Relaxed structures from a DFT study of acetone adsorbed on dried amorphous SiO2, with strained, exposed Si and 1.4 free OH per nm²

They can include metastable forms and reference structures, such as a clean host or a free molecule. Learned potentials proposed many of the starting structures, and made any amorphous part.

A slab (C3H14O59Si29), relaxed in r2SCAN+rVV10 with the first 34 atoms held:
105
Lattice="12.0481 0 0 -0.1842 12.0409 0 0 0 31" pbc="T T F"
H 6.495 8.504 5
H 1.397 2.37 5.221
H 5.891 4.253 5.189
H 11.44 11.547 5.236
O 0.269 11.591 5.618
O 0.771 2.226 5.933
O 8.161 3.645 6.092
H 10.633 4.226 6.212
Si 6.606 3.958 6.436
Si 6.571 8.685 6.449
Si 0.771 0.764 6.654
O 7.192 10.182 6.744
H 2.94 4.14 6.884
Si 9.444 3.98 7.027
O 5.941 2.668 7.147
O 7.549 7.546 7.092
O 5.076 8.57 7.086
O 2.237 0.405 7.21
O 6.488 5.182 7.481
O 9.145 0.083 7.704
O 11.695 0.874 7.784
O 9.067 5.368 7.81
O 3.884 10.753 7.875
O 9.703 2.679 7.951
Si 7.654 6.183 7.968
Si 7.948 10.878 8
Si 3.326 0.06 8.346
Si 10.2 1.178 8.301
Si 4.285 9.267 8.312
O 8.806 9.659 8.647
O 2.967 8.441 8.835
O 6.863 11.426 9.101
O 5.329 9.28 9.562
O 2.308 11.819 9.685
Si 2.999 4.278 8.364
O 3.074 5.873 8.534
Si 5.36 2.492 8.631
O 4.486 1.139 8.656
O 4.362 3.69 9.018
O 1.769 3.615 9.215
O 7.377 6.42 9.545
O 6.679 2.594 9.554
Si 2.867 7.037 9.604
O 10.406 1.046 9.883
Si 9.162 9.512 10.244
O 1.415 6.793 10.288
O 10.647 10.056 10.542
O 9.195 3.192 10.707
O 4.102 7.119 10.665
Si 7.11 11.609 10.69
Si 7.714 2.53 10.772
Si 1.369 3.285 10.765
O 9.022 7.992 10.778
O 11.819 3.087 10.87
O 8.073 0.957 10.985
Si 10.477 2.2 11.021
Si 7.731 7.033 10.997
Si 5.043 8.426 10.952
O 8.061 10.371 11.077
Si 2.036 0.277 11.162
O 2.111 1.914 11.251
O 0.326 11.871 11.447
O 6.453 7.895 11.526
O 1.762 4.6 11.682
O 5.828 11.793 11.672
Si 1.198 6.138 11.758
Si 11.341 10.69 11.871
O 4.284 9.359 12.022
O 6.98 3.118 12.061
O 8.044 5.91 12.117
O 11.72 6.104 12.325
O 2.823 11.623 12.267
O 10.404 1.477 12.444
O 0.248 9.506 12.476
O 1.934 7.251 12.719
O 10.159 11.155 12.88
Si 3.602 10.421 13.033
Si 6.273 0.037 13.296
Si 9.397 0.484 13.376
Si 1.19 8.556 13.382
O 7.691 11.689 13.489
Si 7.355 2.74 13.596
Si 8.214 5.73 13.73
O 6.15 1.589 13.867
Si 11.377 6.338 13.916
O 2.447 9.537 13.873
O 4.843 11.139 13.891
O 8.685 1.933 13.956
O 9.776 6.091 14.102
O 7.624 4.259 14.208
O 0.035 7.794 14.338
H 6.448 6.895 14.432
O 7.4 6.875 14.55
H 8.652 10.026 14.694
H 11.801 4.372 14.857
O 0.104 5.265 14.86
O 10.113 0.272 15.038
H 10.278 9.4 14.971
C 9.457 9.977 15.422
C 10.015 11.299 15.76
H 9.166 9.444 16.327
C 10.75 11.451 17.04
H 11.483 0.347 17.074
H 11.411 10.596 17.193
H 10.02 11.425 17.855

A slab (C3H14O59Si29), relaxed in r2SCAN+rVV10 with the first 34 atoms held:
105
Lattice="12.0481 0 0 -0.1842 12.0409 0 0 0 31" pbc="T T F"
H 6.495 8.504 5
H 1.397 2.37 5.221
H 5.891 4.253 5.189
H 11.44 11.547 5.236
O 0.269 11.591 5.618
O 0.771 2.226 5.933
O 8.161 3.645 6.092
H 10.633 4.226 6.212
Si 6.606 3.958 6.436
Si 6.571 8.685 6.449
Si 0.771 0.764 6.654
O 7.192 10.182 6.744
H 2.94 4.14 6.884
Si 9.444 3.98 7.027
O 5.941 2.668 7.147
O 7.549 7.546 7.092
O 5.076 8.57 7.086
O 2.237 0.405 7.21
O 6.488 5.182 7.481
O 9.145 0.083 7.704
O 11.695 0.874 7.784
O 9.067 5.368 7.81
O 3.884 10.753 7.875
O 9.703 2.679 7.951
Si 7.654 6.183 7.968
Si 7.948 10.878 8
Si 3.326 0.06 8.346
Si 10.2 1.178 8.301
Si 4.285 9.267 8.312
O 8.806 9.659 8.647
O 2.967 8.441 8.835
O 6.863 11.426 9.101
O 5.329 9.28 9.562
O 2.308 11.819 9.685
Si 3.055 4.296 8.348
O 3.137 5.889 8.516
Si 5.38 2.491 8.628
O 4.49 1.142 8.673
O 4.401 3.7 9.026
O 1.825 3.629 9.176
O 6.759 2.636 9.447
O 7.351 6.423 9.539
Si 2.875 7.034 9.594
O 10.452 1.138 9.908
O 1.409 6.768 10.236
Si 9.154 9.467 10.231
O 10.661 9.982 10.46
Si 7.706 2.504 10.725
Si 1.394 3.335 10.715
O 11.829 3.269 10.705
O 4.084 7.131 10.682
Si 7.137 11.583 10.707
O 8.092 0.94 10.806
O 9.176 3.207 10.835
O 8.998 7.958 10.786
Si 10.562 2.33 11.014
Si 7.691 7.012 11.003
Si 5.02 8.442 10.965
Si 2.019 0.299 11.136
O 8.095 10.351 11.09
O 2.052 1.933 11.23
O 0.317 11.856 11.327
O 6.431 7.9 11.534
O 1.813 4.615 11.659
Si 1.189 6.131 11.715
Si 11.362 10.673 11.741
O 6.755 3.011 11.926
O 5.991 11.72 11.862
O 4.243 9.391 12.016
O 7.981 5.853 12.095
O 11.707 6.051 12.261
O 2.756 11.629 12.26
O 0.182 9.505 12.45
O 10.816 1.754 12.534
O 10.165 11.317 12.635
O 1.888 7.264 12.67
Si 3.483 10.4 13.037
O 8.515 1.621 13.226
Si 9.833 0.676 13.312
Si 7.255 2.588 13.403
Si 1.102 8.53 13.359
Si 5.98 11.955 13.505
Si 8.223 5.558 13.682
O 6.11 1.521 13.95
Si 11.361 6.265 13.858
O 2.344 9.514 13.856
O 9.771 5.948 14.029
O 4.633 11.129 13.966
O 7.751 4.006 14.068
O 7.372 11.315 14.077
O -0.04 7.738 14.275
H 9.251 9.623 14.517
H 6.408 6.49 14.596
O 7.364 6.567 14.615
H 11.873 4.314 14.815
O 0.137 5.22 14.788
O 9.644 0.2 14.866
C 8.298 11.414 15.188
C 8.799 10.008 15.43
H 7.972 9.355 15.71
H 7.498 1.019 16.165
H 9.545 10.014 16.223
C 7.812 0 16.389
H 6.756 11.453 16.677
H 8.515 0.028 17.22

A slab (C3H14O59Si29), relaxed in r2SCAN+rVV10 with the first 34 atoms held:
105
Lattice="12.0481 0 0 -0.1842 12.0409 0 0 0 31" pbc="T T F"
H 6.495 8.504 5
H 1.397 2.37 5.221
H 5.891 4.253 5.189
H 11.44 11.547 5.236
O 0.269 11.591 5.618
O 0.771 2.226 5.933
O 8.161 3.645 6.092
H 10.633 4.226 6.212
Si 6.606 3.958 6.436
Si 6.571 8.685 6.449
Si 0.771 0.764 6.654
O 7.192 10.182 6.744
H 2.94 4.14 6.884
Si 9.444 3.98 7.027
O 5.941 2.668 7.147
O 7.549 7.546 7.092
O 5.076 8.57 7.086
O 2.237 0.405 7.21
O 6.488 5.182 7.481
O 9.145 0.083 7.704
O 11.695 0.874 7.784
O 9.067 5.368 7.81
O 3.884 10.753 7.875
O 9.703 2.679 7.951
Si 7.654 6.183 7.968
Si 7.948 10.878 8
Si 3.326 0.06 8.346
Si 10.2 1.178 8.301
Si 4.285 9.267 8.312
O 8.806 9.659 8.647
O 2.967 8.441 8.835
O 6.863 11.426 9.101
O 5.329 9.28 9.562
O 2.308 11.819 9.685
Si 2.998 4.279 8.364
O 3.073 5.873 8.534
Si 5.359 2.493 8.631
O 4.486 1.139 8.655
O 4.36 3.691 9.017
O 1.768 3.616 9.216
O 7.378 6.42 9.545
O 6.676 2.596 9.557
Si 2.866 7.038 9.605
O 10.407 1.046 9.883
Si 9.163 9.512 10.243
O 1.415 6.794 10.289
O 10.649 10.054 10.538
O 9.195 3.192 10.704
O 4.102 7.119 10.666
Si 7.11 11.609 10.69
Si 7.715 2.53 10.772
Si 1.369 3.287 10.767
O 9.021 7.993 10.779
O 11.82 3.086 10.874
O 8.073 0.957 10.983
Si 10.477 2.2 11.02
Si 7.731 7.033 10.997
Si 5.043 8.426 10.952
O 8.061 10.371 11.077
Si 2.037 0.279 11.162
O 2.113 1.915 11.251
O 0.326 11.874 11.446
O 6.453 7.895 11.526
O 1.761 4.601 11.684
O 5.827 11.794 11.671
Si 1.198 6.14 11.761
Si 11.345 10.688 11.867
O 4.285 9.36 12.023
O 6.988 3.117 12.065
O 8.045 5.911 12.119
O 11.721 6.107 12.331
O 2.824 11.625 12.267
O 10.398 1.478 12.445
O 0.254 9.505 12.467
O 1.937 7.253 12.72
O 10.158 11.155 12.87
Si 3.602 10.422 13.033
Si 6.273 0.038 13.294
Si 9.393 0.482 13.374
Si 1.19 8.558 13.383
O 7.69 11.688 13.486
Si 7.361 2.739 13.602
Si 8.217 5.732 13.732
O 6.153 1.59 13.869
Si 11.379 6.347 13.921
O 2.448 9.54 13.875
O 4.844 11.14 13.891
O 8.687 1.929 13.969
O 9.776 6.097 14.105
O 7.63 4.259 14.211
O 0.04 7.798 14.341
H 6.446 6.894 14.425
H 9.126 9.822 14.432
O 7.397 6.877 14.549
H 11.795 4.38 14.866
O 0.101 5.272 14.869
O 10.107 0.241 15.034
C 9.191 10.031 15.497
H 8.164 10.185 15.849
C 9.942 11.275 15.769
H 9.615 9.193 16.047
H 11.63 10.684 16.843
C 10.774 11.353 16.992
H 11.31 0.323 17.176
H 10.227 10.956 17.849

A slab (C3H14O59Si29), relaxed in r2SCAN+rVV10 with the first 34 atoms held:
105
Lattice="12.0481 0 0 -0.1842 12.0409 0 0 0 31" pbc="T T F"
H 6.495 8.504 5
H 1.397 2.37 5.221
H 5.891 4.253 5.189
H 11.44 11.547 5.236
O 0.269 11.591 5.618
O 0.771 2.226 5.933
O 8.161 3.645 6.092
H 10.633 4.226 6.212
Si 6.606 3.958 6.436
Si 6.571 8.685 6.449
Si 0.771 0.764 6.654
O 7.192 10.182 6.744
H 2.94 4.14 6.884
Si 9.444 3.98 7.027
O 5.941 2.668 7.147
O 7.549 7.546 7.092
O 5.076 8.57 7.086
O 2.237 0.405 7.21
O 6.488 5.182 7.481
O 9.145 0.083 7.704
O 11.695 0.874 7.784
O 9.067 5.368 7.81
O 3.884 10.753 7.875
O 9.703 2.679 7.951
Si 7.654 6.183 7.968
Si 7.948 10.878 8
Si 3.326 0.06 8.346
Si 10.2 1.178 8.301
Si 4.285 9.267 8.312
O 8.806 9.659 8.647
O 2.967 8.441 8.835
O 6.863 11.426 9.101
O 5.329 9.28 9.562
O 2.308 11.819 9.685
Si 2.986 4.294 8.354
O 3.081 5.885 8.521
Si 5.343 2.502 8.633
O 4.483 1.142 8.651
O 4.339 3.696 9.009
O 1.751 3.642 9.205
O 6.599 2.633 9.638
O 7.393 6.404 9.551
Si 2.869 7.04 9.601
O 10.464 1.078 9.87
O 1.408 6.795 10.263
Si 9.105 9.525 10.277
O 9.169 3.245 10.543
O 4.094 7.12 10.672
O 10.52 10.17 10.718
Si 7.067 11.621 10.683
Si 7.735 2.515 10.756
Si 1.372 3.319 10.76
O 9.015 7.994 10.784
O 8.119 0.936 10.871
Si 10.458 2.301 10.921
O 11.812 3.164 10.873
Si 7.737 7.008 11.014
Si 5.048 8.423 10.96
O 7.95 10.336 11.085
Si 2.029 0.288 11.164
O 2.091 1.931 11.231
O 6.452 7.868 11.519
O 0.31 11.909 11.495
O 5.788 11.928 11.641
O 1.785 4.627 11.677
Si 1.201 6.166 11.744
O 4.292 9.403 11.987
Si 11.325 10.761 12.004
O 8.059 5.88 12.134
O 7.2 2.98 12.18
O 10.224 1.604 12.339
O 11.732 6.118 12.316
O 2.816 11.637 12.264
O 0.201 9.548 12.556
O 1.936 7.297 12.682
Si 3.605 10.428 13.027
O 10.245 11.337 13.131
Si 9.319 0.531 13.215
H 4.859 5.246 13.238
Si 6.251 0.08 13.277
O 7.686 11.724 13.317
Si 1.185 8.576 13.406
Si 7.515 2.661 13.744
Si 8.257 5.71 13.76
Si 11.411 6.326 13.921
O 2.448 9.557 13.861
O 4.844 11.175 13.862
O 6.239 1.583 13.98
H 3.295 4.775 13.966
O 9.828 6.042 14.108
O 8.807 1.764 14.226
C 4.272 5.223 14.155
O 7.796 4.186 14.273
H 6.517 7.074 14.32
O 4.848 7.521 14.372
O 0.082 7.761 14.354
O 7.421 6.801 14.575
C 4.132 6.601 14.735
O 0.177 5.231 14.815
H 11.806 4.375 14.929
H 4.776 4.586 14.89
H 2.162 6.344 15.569
C 3.126 6.787 15.827
H 3.026 7.84 16.079
H 3.485 6.244 16.708

A slab (C3H14O59Si29), relaxed in r2SCAN+rVV10 with the first 34 atoms held:
105
Lattice="12.0481 0 0 -0.1842 12.0409 0 0 0 31" pbc="T T F"
H 6.495 8.504 5
H 1.397 2.37 5.221
H 5.891 4.253 5.189
H 11.44 11.547 5.236
O 0.269 11.591 5.618
O 0.771 2.226 5.933
O 8.161 3.645 6.092
H 10.633 4.226 6.212
Si 6.606 3.958 6.436
Si 6.571 8.685 6.449
Si 0.771 0.764 6.654
O 7.192 10.182 6.744
H 2.94 4.14 6.884
Si 9.444 3.98 7.027
O 5.941 2.668 7.147
O 7.549 7.546 7.092
O 5.076 8.57 7.086
O 2.237 0.405 7.21
O 6.488 5.182 7.481
O 9.145 0.083 7.704
O 11.695 0.874 7.784
O 9.067 5.368 7.81
O 3.884 10.753 7.875
O 9.703 2.679 7.951
Si 7.654 6.183 7.968
Si 7.948 10.878 8
Si 3.326 0.06 8.346
Si 10.2 1.178 8.301
Si 4.285 9.267 8.312
O 8.806 9.659 8.647
O 2.967 8.441 8.835
O 6.863 11.426 9.101
O 5.329 9.28 9.562
O 2.308 11.819 9.685
Si 2.925 4.264 8.37
Si 5.332 2.52 8.625
O 3.006 5.858 8.556
O 4.494 1.139 8.66
O 4.289 3.678 9.012
O 1.691 3.575 9.215
O 6.637 2.755 9.547
O 7.397 6.433 9.544
Si 2.871 7.041 9.621
O 10.386 1.011 9.879
Si 9.187 9.567 10.256
O 1.452 6.796 10.365
O 10.693 10.044 10.589
Si 7.688 2.635 10.744
O 9.21 3.213 10.703
O 4.128 7.125 10.656
Si 7.108 11.668 10.682
Si 1.337 3.214 10.779
O 9.03 8.048 10.774
O 7.981 1.061 10.891
Si 5.069 8.429 10.949
Si 10.405 2.13 11.041
O 11.802 2.948 10.997
Si 7.759 7.069 10.983
O 8.134 10.49 11.094
Si 2.07 0.246 11.176
O 2.134 1.875 11.252
O 6.482 7.92 11.514
O 0.378 11.8 11.505
O 1.774 4.518 11.675
O 5.81 11.847 11.656
Si 1.261 6.061 11.798
Si 11.605 10.447 11.867
O 7.005 3.26 12.046
O 4.358 9.376 12.035
O 8.091 5.963 12.105
O 0.658 9.271 12.127
O 2.862 11.604 12.273
O 10.146 1.304 12.406
O 11.783 6.062 12.354
O 2.094 7.046 12.822
Si 3.661 10.423 13.043
O 10.603 10.621 13.131
Si 6.197 0.19 13.265
Si 1.379 8.441 13.322
O 7.623 11.934 13.481
Si 9.172 0.835 13.63
Si 7.227 2.97 13.619
Si 8.213 5.887 13.73
O 6.06 1.76 13.809
Si 11.4 6.37 13.922
O 2.566 9.466 13.876
O 4.847 11.229 13.894
O 8.582 2.259 14.143
O 9.794 6.163 14.085
O 7.44 4.493 14.211
O 0.126 7.833 14.241
H 6.512 7.12 14.467
O 7.47 7.113 14.484
C 10.593 10.931 14.536
H 0.528 11.766 14.482
O 10.137 0.147 14.715
H 8.781 9.812 14.753
O -0.019 5.281 14.946
C -0.061 11.087 15.101
H 10.247 8.907 15.174
C 9.759 9.876 15.229
H 0.439 10.126 15.189
H 0.873 5.437 15.262
H -0.139 11.516 16.1
H 9.629 10.153 16.275

A slab (C3H14O59Si29), relaxed in r2SCAN+rVV10 with the first 34 atoms held:
105
Lattice="12.0481 0 0 -0.1842 12.0409 0 0 0 31" pbc="T T F"
H 6.495 8.504 5
H 1.397 2.37 5.221
H 5.891 4.253 5.189
H 11.44 11.547 5.236
O 0.269 11.591 5.618
O 0.771 2.226 5.933
O 8.161 3.645 6.092
H 10.633 4.226 6.212
Si 6.606 3.958 6.436
Si 6.571 8.685 6.449
Si 0.771 0.764 6.654
O 7.192 10.182 6.744
H 2.94 4.14 6.884
Si 9.444 3.98 7.027
O 5.941 2.668 7.147
O 7.549 7.546 7.092
O 5.076 8.57 7.086
O 2.237 0.405 7.21
O 6.488 5.182 7.481
O 9.145 0.083 7.704
O 11.695 0.874 7.784
O 9.067 5.368 7.81
O 3.884 10.753 7.875
O 9.703 2.679 7.951
Si 7.654 6.183 7.968
Si 7.948 10.878 8
Si 3.326 0.06 8.346
Si 10.2 1.178 8.301
Si 4.285 9.267 8.312
O 8.806 9.659 8.647
O 2.967 8.441 8.835
O 6.863 11.426 9.101
O 5.329 9.28 9.562
O 2.308 11.819 9.685
Si 2.925 4.266 8.369
Si 5.331 2.521 8.625
O 3.01 5.86 8.553
O 4.495 1.138 8.66
O 4.289 3.678 9.012
O 1.69 3.577 9.213
O 6.636 2.755 9.548
O 7.397 6.434 9.544
Si 2.869 7.041 9.621
O 10.388 1.012 9.879
Si 9.188 9.568 10.256
O 1.451 6.789 10.362
O 10.694 10.045 10.589
Si 7.689 2.636 10.742
O 9.211 3.216 10.699
O 4.128 7.125 10.655
Si 7.109 11.669 10.682
Si 1.34 3.217 10.778
O 9.029 8.049 10.775
O 7.984 1.062 10.89
Si 5.066 8.43 10.949
Si 10.407 2.134 11.037
O 11.804 2.951 10.999
Si 7.757 7.072 10.982
O 8.136 10.492 11.094
Si 2.07 0.247 11.175
O 2.134 1.876 11.25
O 6.481 7.924 11.513
O 0.377 11.805 11.504
O 1.778 4.517 11.674
O 5.812 11.85 11.655
Si 1.266 6.06 11.803
Si 11.606 10.45 11.867
O 7.01 3.261 12.046
O 4.356 9.379 12.034
O 8.088 5.968 12.106
O 0.658 9.279 12.133
O 2.861 11.607 12.274
O 10.147 1.315 12.407
O 11.785 6.053 12.356
O 2.096 7.059 12.81
Si 3.657 10.424 13.045
O 10.596 10.631 13.126
Si 6.196 0.19 13.264
Si 1.379 8.441 13.325
O 7.624 11.937 13.479
Si 9.171 0.836 13.627
Si 7.226 2.97 13.62
Si 8.206 5.89 13.728
O 6.062 1.761 13.809
Si 11.404 6.376 13.921
O 2.563 9.471 13.878
O 4.847 11.231 13.893
O 8.585 2.263 14.147
O 9.791 6.153 14.087
O 7.44 4.493 14.213
O 0.115 7.835 14.231
H 6.507 7.098 14.516
O 7.465 7.112 14.489
C 10.589 10.933 14.531
H 0.534 11.745 14.482
O 10.141 0.156 14.714
H 8.767 9.829 14.748
O 0.084 5.357 14.953
H 11.682 4.533 15.146
C -0.065 11.076 15.101
H 10.227 8.909 15.154
C 9.747 9.881 15.22
H 0.424 10.11 15.194
H -0.142 11.507 16.098
H 9.625 10.15 16.269

A slab (C3H14O59Si29), relaxed in r2SCAN+rVV10 with the first 34 atoms held:
105
Lattice="12.0481 0 0 -0.1842 12.0409 0 0 0 31" pbc="T T F"
H 6.495 8.504 5
H 1.397 2.37 5.221
H 5.891 4.253 5.189
H 11.44 11.547 5.236
O 0.269 11.591 5.618
O 0.771 2.226 5.933
O 8.161 3.645 6.092
H 10.633 4.226 6.212
Si 6.606 3.958 6.436
Si 6.571 8.685 6.449
Si 0.771 0.764 6.654
O 7.192 10.182 6.744
H 2.94 4.14 6.884
Si 9.444 3.98 7.027
O 5.941 2.668 7.147
O 7.549 7.546 7.092
O 5.076 8.57 7.086
O 2.237 0.405 7.21
O 6.488 5.182 7.481
O 9.145 0.083 7.704
O 11.695 0.874 7.784
O 9.067 5.368 7.81
O 3.884 10.753 7.875
O 9.703 2.679 7.951
Si 7.654 6.183 7.968
Si 7.948 10.878 8
Si 3.326 0.06 8.346
Si 10.2 1.178 8.301
Si 4.285 9.267 8.312
O 8.806 9.659 8.647
O 2.967 8.441 8.835
O 6.863 11.426 9.101
O 5.329 9.28 9.562
O 2.308 11.819 9.685
Si 2.926 4.266 8.369
Si 5.331 2.52 8.625
O 3.013 5.86 8.553
O 4.495 1.138 8.66
O 4.289 3.677 9.012
O 1.691 3.577 9.213
O 6.636 2.752 9.549
O 7.4 6.433 9.544
Si 2.874 7.041 9.622
O 10.386 1.01 9.879
Si 9.19 9.568 10.255
O 1.455 6.788 10.362
O 10.695 10.046 10.584
Si 7.689 2.636 10.744
O 9.211 3.215 10.7
O 4.133 7.125 10.655
Si 7.109 11.669 10.681
Si 1.341 3.217 10.777
O 9.033 8.05 10.777
O 7.983 1.062 10.896
Si 10.407 2.133 11.036
O 11.805 2.949 10.998
Si 7.756 7.075 10.981
Si 5.067 8.432 10.952
O 8.14 10.494 11.094
Si 2.072 0.248 11.176
O 2.135 1.876 11.249
O 6.492 7.945 11.505
O 0.378 11.804 11.506
O 1.777 4.516 11.675
O 5.813 11.848 11.656
Si 1.268 6.059 11.803
Si 11.609 10.448 11.861
O 7.012 3.263 12.048
O 4.349 9.384 12.028
O 8.083 5.98 12.114
O 0.656 9.275 12.131
O 2.862 11.61 12.277
O 10.148 1.312 12.407
O 11.785 6.052 12.352
O 2.093 7.058 12.811
Si 3.656 10.422 13.046
O 10.594 10.625 13.121
Si 6.194 0.19 13.264
Si 1.38 8.44 13.325
O 7.624 11.929 13.485
Si 9.169 0.835 13.623
Si 7.227 2.973 13.621
Si 8.188 5.891 13.737
O 6.065 1.76 13.807
Si 11.401 6.377 13.915
O 2.557 9.476 13.878
O 4.848 11.229 13.893
O 8.585 2.258 14.147
O 9.784 6.183 14.081
O 7.455 4.488 14.217
O 0.108 7.838 14.228
O 7.333 7.022 14.516
C 10.581 10.926 14.522
H 0.538 11.704 14.498
H 7.73 7.891 14.601
O 10.143 0.15 14.709
H 8.728 9.904 14.732
O 0.071 5.357 14.951
H 11.669 4.532 15.141
H 10.163 8.894 15.092
C -0.08 11.046 15.112
C 9.715 9.879 15.198
H 0.392 10.073 15.214
H -0.163 11.484 16.106
H 9.612 10.118 16.256
